Relaxed point defects in Na2MgPt3 (P63/mmc)

Each is one defect in a periodic cell, named by the atoms that it adds and removes. Nearby atoms may have rearranged, and its site needn't be the most stable one. Unless it was free, the lattice is the bulk crystal's, which may come from another functional.

One Mg vacancy (Mg7Na16Pt24), relaxed in r2SCAN:
47
Lattice="-5.4319 0 8.4639 -5.4319 0 -8.4639 5.4319 -9.4084 0" pbc="T T T"
Pt -2.699 -6.314 -6.353
Pt -1.353 -8.625 -6.287
Pt -4.104 -3.888 -6.347
Pt -5.432 -1.567 -6.276
Na 0 -6.28 -4.859
Na -2.706 -1.556 -4.847
Mg -2.718 -4.704 -4.232
Mg -5.432 0 -4.171
Na -2.706 -7.853 -3.616
Na -5.432 -3.117 -3.605
Pt -1.353 -0.783 -2.177
Pt 0 -7.798 -2.084
Pt -4.104 -5.521 -2.117
Pt -1.328 -5.502 -2.113
Pt 1.328 -5.502 -2.113
Pt -2.699 -3.095 -2.11
Pt -6.842 -0.796 -2.082
Pt -4.022 -0.796 -2.082
Na -2.842 -7.91 -0.602
Na 2.842 -7.91 -0.602
Na -5.432 -3.139 -0.623
Na 0 -2.991 -0.593
Mg -2.716 -4.704 0
Mg 2.716 -4.704 0
Mg -5.432 0 0
Na -5.432 -6.417 0.593
Na 0 -6.27 0.623
Na -8.274 -1.498 0.602
Na -2.59 -1.498 0.602
Pt -1.41 -8.612 2.082
Pt 1.41 -8.612 2.082
Pt -2.733 -6.314 2.11
Pt -6.759 -3.906 2.113
Pt -4.104 -3.906 2.113
Pt -1.327 -3.888 2.117
Pt -5.432 -1.61 2.084
Pt -4.079 -8.625 2.177
Na 0 -6.292 3.605
Na -2.726 -1.556 3.616
Mg -2.714 -4.704 4.232
Mg -5.432 0 4.171
Na -2.726 -7.853 4.847
Na -5.432 -3.128 4.859
Pt 0 -7.841 6.276
Pt -1.327 -5.521 6.347
Pt -4.079 -0.783 6.287
Pt -2.733 -3.095 6.353
